Relaxed crystal structures

AuSbTe3 (P63/mmc), relaxed in r2SCAN+rVV10:
{"group": "P6_3/mmc", "cell": {"a": 4.451, "c": 18.123}, "sites": [["Au", "2c", "1/3", "2/3", 0.25], ["Sb", "2a", 0, 0, 0], ["Te", "2b", 0, 0, 0.25], ["Te", "4f", "1/3", "2/3", 0.5934]]}

AuSbTe3 (P21/m), relaxed in r2SCAN+rVV10:
{"group": "P2_1/m", "cell": {"a": 7.343, "b": 4.227, "c": 9.317, "beta": 105.5}, "sites": [["Au", "2e", 0.6463, 0.25, 0.2049], ["Sb", "2e", 0.1532, 0.75, 0.1914], ["Te", "2e", 0.7204, 0.75, 0.0097], ["Te", "2e", 0.5479, 0.75, 0.3759], ["Te", "2e", 0.0298, 0.25, 0.3707]]}

AuSbTe3 (P-3m1), relaxed in r2SCAN+rVV10:
{"group": "P-3m1", "cell": {"a": 4.212, "c": 55.256}, "sites": [["Au", "2c", 0, 0, 0.0459], ["Au", "2c", 0, 0, 0.1376], ["Au", "2c", 0, 0, 0.2301], ["Sb", "2c", 0, 0, 0.3326], ["Sb", "2d", "1/3", "2/3", 0.4055], ["Sb", "2d", "1/3", "2/3", 0.5142], ["Te", "2c", 0, 0, 0.4371], ["Te", "2d", "1/3", "2/3", 0.0197], ["Te", "2d", "1/3", "2/3", 0.1111], ["Te", "2d", "1/3", "2/3", 0.2027], ["Te", "2d", "1/3", "2/3", 0.3011], ["Te", "2d", "1/3", "2/3", 0.6305], ["Te", "2d", "1/3", "2/3", 0.7451], ["Te", "2d", "1/3", "2/3", 0.8352], ["Te", "2d", "1/3", "2/3", 0.9274]]}

AuSbTe3 (P-1), relaxed in r2SCAN+rVV10:
{"group": "P-1", "cell": {"a": 7.354, "b": 4.28, "c": 45.91, "alpha": 89.49, "beta": 92.3, "gamma": 88.56}, "sites": [["Au", "1a", 0, 0, 0], ["Au", "1e", 0.5, 0.5, 0], ["Te", "2i", 0.7162, 0.0294, 0.0356], ["Te", "2i", 0.1983, 0.4512, 0.0309], ["Te", "2i", 0.3382, -0.0049, 0.0778], ["Sb", "2i", 0.8423, 0.4942, 0.0782], ["Au", "2i", 0.0407, 0.0044, 0.1101], ["Au", "2i", 0.5389, 0.5, 0.1093], ["Te", "2i", 0.7366, 1.0157, 0.141], ["Te", "2i", 0.242, 0.5276, 0.1432], ["Te", "2i", 0.3749, 0.9378, 0.1888], ["Te", "2i", 0.874, 0.4351, 0.1881], ["Au", "2i", 0.0691, -0.0177, 0.2209], ["Au", "2i", 0.5721, 0.4839, 0.2212], ["Te", "2i", 0.7605, 0.0129, 0.2513], ["Te", "2i", 0.2604, 0.5125, 0.251], ["Te", "2i", 0.4467, 0.024, 0.3063], ["Te", "2i", 0.9466, 0.5227, 0.3062], ["Sb", "2i", 0.1195, 0.0082, 0.3436], ["Sb", "2i", 0.6197, 0.508, 0.3437], ["Te", "2i", 0.8026, 0.0133, 0.3873], ["Te", "2i", 0.3024, 0.5128, 0.3873], ["Sb", "2i", 0.476, -0.0056, 0.4304], ["Sb", "2i", 0.9761, 0.4944, 0.4305], ["Te", "2i", 0.1555, -0.0037, 0.4678], ["Te", "2i", 0.6552, 0.4959, 0.4678]]}

AuSbTe3 (C2/m), no spin, relaxed in r2SCAN+rVV10:
{"group": "C2/m", "cell": {"a": 21.707, "b": 4.237, "c": 10.62, "beta": 145.34}, "sites": [["Te", "4i", 0.3014, 0, 0.2654], ["Sb", "4i", 0.1864, 0.5, 0.2173], ["Te", "4i", 0.1015, 0, 0.2717], ["Au", "4i", 0.0044, 0.5, 0.2564], ["Te", "4i", -0.0811, 0, 0.2585]]}

AuSbTe3 (R-3m), relaxed in r2SCAN+rVV10:
{"group": "R-3m", "cell": {"a": 4.227, "c": 110.946}, "sites": [["Au", "6c", 0, 0, 0.6731], ["Te", "6c", 0, 0, 0.0186], ["Te", "6c", 0, 0, 0.371], ["Au", "6c", 0, 0, 0.7177], ["Te", "6c", 0, 0, 0.0634], ["Te", "6c", 0, 0, 0.4192], ["Sb", "6c", 0, 0, 0.7682], ["Te", "6c", 0, 0, 0.1198], ["Sb", "6c", 0, 0, 0.4711], ["Te", "6c", 0, 0, 0.8201]]}

AuSbTe3 (P1), relaxed in r2SCAN+rVV10:
{"group": "P1", "cell": {"a": 4.239, "b": 4.234, "c": 138.634, "alpha": 90.16, "beta": 90.23, "gamma": 60.06}, "sites": [["Te", "1a", 0.717, 0.667, 0.005], ["Au", "1a", 0.0372, -0.0068, 0.0147], ["Te", "1a", 0.3516, 0.3186, 0.0257], ["Te", "1a", 0.7278, 0.6856, 0.0407], ["Au", "1a", 0.0389, -0.005, 0.0516], ["Te", "1a", 0.3555, 0.3015, 0.0623], ["Te", "1a", 0.72, 0.692, 0.0776], ["Au", "1a", 0.0364, -0.0022, 0.0883], ["Te", "1a", 0.3495, 0.3086, 0.0986], ["Te", "1a", 0.7435, 0.6731, 0.1148], ["Au", "1a", 0.0517, -0.0025, 0.125], ["Sb", "1a", 0.3534, 0.3211, 0.1353], ["Te", "1a", 0.7522, 0.6871, 0.15], ["Au", "1a", 0.0365, 0.0039, 0.1613], ["Te", "1a", 0.3391, 0.3186, 0.172], ["Te", "1a", 0.7106, 0.7091, 0.1871], ["Au", "1a", 0.0316, 0.005, 0.198], ["Te", "1a", 0.3569, 0.2989, 0.2085], ["Te", "1a", 0.7008, 0.7058, 0.2241], ["Au", "1a", 0.0173, 0.0115, 0.2346], ["Te", "1a", 0.3236, 0.3251, 0.2452], ["Te", "1a", 0.7461, 0.6636, 0.261], ["Au", "1a", 0.0441, -0.0041, 0.2715], ["Sb", "1a", 0.339, 0.325, 0.2818], ["Te", "1a", 0.7469, 0.6822, 0.2964], ["Au", "1a", 0.0238, 0.0029, 0.3079], ["Te", "1a", 0.3309, 0.3148, 0.3183], ["Te", "1a", 0.6877, 0.7167, 0.3337], ["Au", "1a", 0.0113, 0.0098, 0.3444], ["Te", "1a", 0.3347, 0.3019, 0.3551], ["Te", "1a", 0.6913, 0.7073, 0.3704], ["Au", "1a", -0.0008, 0.0165, 0.381], ["Te", "1a", 0.2828, 0.3317, 0.3924], ["Sb", "1a", 0.6838, 0.6986, 0.4071], ["Au", "1a", -0.016, 0.0228, 0.4174], ["Te", "1a", 0.2893, 0.3499, 0.4277], ["Te", "1a", 0.6961, 0.7029, 0.4437], ["Au", "1a", 0.0037, 0.0193, 0.4541], ["Te", "1a", 0.315, 0.3319, 0.4648], ["Te", "1a", 0.6812, 0.7166, 0.4801], ["Au", "1a", 0.0029, 0.0208, 0.4907], ["Te", "1a", 0.3226, 0.3239, 0.5017], ["Te", "1a", 0.6759, 0.7096, 0.5167], ["Au", "1a", 0.0047, 0.0221, 0.5277], ["Te", "1a", 0.3334, 0.3414, 0.5374], ["Te", "1a", 0.6691, 0.6675, 0.556], ["Sb", "1a", 0.0047, 0.0028, 0.5685], ["Te", "1a", 0.338, 0.3312, 0.583], ["Sb", "1a", 0.6745, 0.6668, 0.5974], ["Te", "1a", 0.008, -0.0023, 0.6098], ["Te", "1a", 0.3447, 0.329, 0.6314], ["Sb", "1a", 0.6798, 0.6629, 0.6438], ["Te", "1a", 0.0151, -0.0037, 0.6582], ["Sb", "1a", 0.3507, 0.3301, 0.6726], ["Te", "1a", 0.6857, 0.6636, 0.685], ["Te", "1a", 0.0227, -0.0028, 0.7068], ["Sb", "1a", 0.3577, 0.3309, 0.7191], ["Te", "1a", 0.6932, 0.6646, 0.7335], ["Sb", "1a", 0.0286, -0.0017, 0.7479], ["Te", "1a", 0.3637, 0.332, 0.7603], ["Te", "1a", 0.7001, 0.6659, 0.7821], ["Sb", "1a", 0.0351, -0.0003, 0.7945], ["Te", "1a", 0.3706, 0.3333, 0.8089], ["Sb", "1a", 0.706, 0.6671, 0.8233], ["Te", "1a", 0.041, 0.0008, 0.8356], ["Te", "1a", 0.3769, 0.335, 0.8574], ["Sb", "1a", 0.7117, 0.6686, 0.8698], ["Te", "1a", 0.0473, 0.0024, 0.8841], ["Sb", "1a", 0.3824, 0.336, 0.8986], ["Te", "1a", 0.7176, 0.6698, 0.911], ["Te", "1a", 0.0514, 0.0033, 0.9325], ["Sb", "1a", 0.3834, 0.3355, 0.945], ["Te", "1a", 0.7208, 0.6702, 0.9593], ["Sb", "1a", 0.0511, 0.0013, 0.9739], ["Te", "1a", 0.3876, 0.3356, 0.9864]]}

AuSbTe3 (R-3m), relaxed in r2SCAN+rVV10:
{"group": "R-3m", "cell": {"a": 4.203, "c": 222.674}, "sites": [["Au", "6c", 0, 0, 0.0114], ["Au", "6c", 0, 0, 0.0343], ["Au", "6c", 0, 0, 0.0573], ["Au", "6c", 0, 0, 0.0803], ["Sb", "6c", 0, 0, 0.1049], ["Sb", "6c", 0, 0, 0.134], ["Sb", "6c", 0, 0, 0.2467], ["Sb", "6c", 0, 0, 0.4854], ["Te", "6c", 0, 0, 0.1599], ["Te", "6c", 0, 0, 0.1903], ["Te", "6c", 0, 0, 0.2205], ["Te", "6c", 0, 0, 0.2697], ["Te", "6c", 0, 0, 0.2924], ["Te", "6c", 0, 0, 0.3153], ["Te", "6c", 0, 0, 0.3382], ["Te", "6c", 0, 0, 0.361], ["Te", "6c", 0, 0, 0.3839], ["Te", "6c", 0, 0, 0.4073], ["Te", "6c", 0, 0, 0.4294], ["Te", "6c", 0, 0, 0.4595]]}
